Relaxed surfaces of Ti5SO12 (P-1)

Miller indices refer to the conventional cell with roughly a = 15.1 Å, b = 5.5 Å, c = 4.9 Å, alpha = 90.0°, beta = 90.0°, gamma = 85.2°. A slab's termination, or an adsorbate's site, needn't be the most stable one. Unless it was free, the lattice is the bulk crystal's, which may come from another functional.

A (100) slab (24 O, 2 S and 10 Ti atoms), relaxed in r2SCAN:
36
Lattice="4.9146 0 0 0.0649 5.5164 0 0 0 27.5039" pbc="T T F"
S 1.254 3.506 7.357
O 2.681 3.5 7.918
O 0.613 2.249 7.96
O 0.495 4.674 8.107
O 2.816 0.544 8.277
Ti 1.349 0.929 9.216
Ti 3.634 4.66 9.217
O 4.53 0.604 10.205
O 2.104 4.818 10.293
O 2.11 2.07 10.437
O 4.547 3.372 10.459
Ti 3.752 1.794 11.446
Ti 1.195 3.663 11.523
O 0.434 2.075 12.513
O 2.889 3.388 12.531
O 2.876 0.645 12.713
O 0.439 4.843 12.713
Ti 3.695 4.562 13.704
Ti 1.284 0.954 13.8
O 4.54 0.673 14.791
O 2.104 4.872 14.791
O 2.091 2.128 14.973
O 4.545 3.442 14.991
Ti 3.784 1.853 15.981
Ti 1.228 3.723 16.058
O 0.433 2.145 17.045
O 2.869 3.446 17.067
O 2.875 0.698 17.211
O 0.449 4.912 17.299
Ti 1.346 0.856 18.287
Ti 3.631 4.587 18.288
O 2.163 4.972 19.227
O 4.485 0.842 19.397
O 4.367 3.267 19.544
O 2.299 2.017 19.586
S 3.725 2.01 20.147
